Relaxed crystal structures

LiLa3O (Pm-3m), relaxed in r2SCAN:
{"group": "Pm-3m", "cell": {"a": 5.107}, "sites": [["La", "3c", 0, 0.5, 0.5], ["Li", "1a", 0, 0, 0], ["O", "1b", 0.5, 0.5, 0.5]]}

La3SiO (Pm-3m), relaxed in r2SCAN:
{"group": "Pm-3m", "cell": {"a": 4.956}, "sites": [["La", "3c", 0, 0.5, 0.5], ["Si", "1a", 0, 0, 0], ["O", "1b", 0.5, 0.5, 0.5]]}

Li3LaO (P4/nmm), relaxed in r2SCAN:
{"group": "P4/nmm", "origin": 2, "cell": {"a": 4.202, "c": 13.119}, "sites": [["La", "2c", 0.25, 0.25, 0.0863], ["O", "2a", 0.75, 0.25, 0], ["Li", "4f", 0.75, 0.25, 0.3248], ["Li", "2c", 0.25, 0.25, 0.4989]]}

Li3LaO (Cmcm), relaxed in r2SCAN:
{"group": "Cmcm", "cell": {"a": 4.259, "b": 25.199, "c": 4.263}, "sites": [["La", "4c", 0, 0.2061, 0.25], ["O", "4c", 0, 0.7503, 0.25], ["Li", "4c", 0, 0.3819, 0.25], ["Li", "4c", 0, 0.5445, 0.25], ["Li", "4c", 0, 0.9555, 0.25]]}

YAg3O (P4/nmm), relaxed in r2SCAN:
{"group": "P4/nmm", "origin": 2, "cell": {"a": 3.963, "c": 11.608}, "sites": [["Y", "2c", 0.25, 0.25, 0.0902], ["O", "2a", 0.75, 0.25, 0], ["Ag", "4f", 0.75, 0.25, 0.3128], ["Ag", "2c", 0.25, 0.25, 0.4999]]}

LaPd3O (P4/nmm), relaxed in r2SCAN:
{"group": "P4/nmm", "origin": 2, "cell": {"a": 3.964, "c": 11.359}, "sites": [["La", "2c", 0.25, 0.25, 0.1124], ["O", "2a", 0.75, 0.25, 0], ["Pd", "4f", 0.75, 0.25, 0.3299], ["Pd", "2c", 0.25, 0.25, 0.5025]]}

YAg3O (P4/nmm), relaxed in r2SCAN:
{"group": "P4/nmm", "origin": 2, "cell": {"a": 3.939, "c": 11.971}, "sites": [["Y", "2c", 0.25, 0.25, 0.0876], ["O", "2a", 0.75, 0.25, 0], ["Ag", "2c", 0.25, 0.25, 0.3288], ["Ag", "2c", 0.25, 0.25, 0.702], ["Ag", "2b", 0.75, 0.25, 0.5]]}

La3BeO (Pm-3m), relaxed in r2SCAN:
{"group": "Pm-3m", "cell": {"a": 4.989}, "sites": [["La", "3c", 0, 0.5, 0.5], ["Be", "1a", 0, 0, 0], ["O", "1b", 0.5, 0.5, 0.5]]}

La3AlO (Pm-3m), relaxed in PBEsol:
{"group": "Pm-3m", "cell": {"a": 4.968}, "sites": [["La", "3c", 0, 0.5, 0.5], ["Al", "1a", 0, 0, 0], ["O", "1b", 0.5, 0.5, 0.5]]}
